Relaxed structures from a DFT study of gaseous BMeCl2; name: dichloro(methyl)borane

They can include metastable forms and fragments. An ion may have rearranged or come apart. Learned potentials proposed many of the starting structures.

The cation of BMeCl2 (1 B, 1 C, 2 Cl and 3 H atoms, charge +1, doublet), relaxed in ωB97X-D3(BJ):
7
pbc="F F F"
B 0.652 -0.351 -0.607
C -0.58 0.31 0.54
H -0.14 -0.12 1.445
H -1.434 -0.214 0.102
H -0.642 1.392 0.523
Cl 1.325 0.992 -1.358
Cl 0.82 -2.009 -0.645

The anion of BMeCl2 (1 B, 1 C, 2 Cl and 3 H atoms, charge -1, doublet), relaxed in ωB97X-D3(BJ):
7
pbc="F F F"
B 0.739 -0.196 -0.476
C -0.304 0.259 0.643
H -0.184 -0.329 1.56
H -1.344 0.126 0.3
H -0.176 1.317 0.898
Cl 0.65 0.847 -2.033
Cl 0.619 -2.022 -0.891
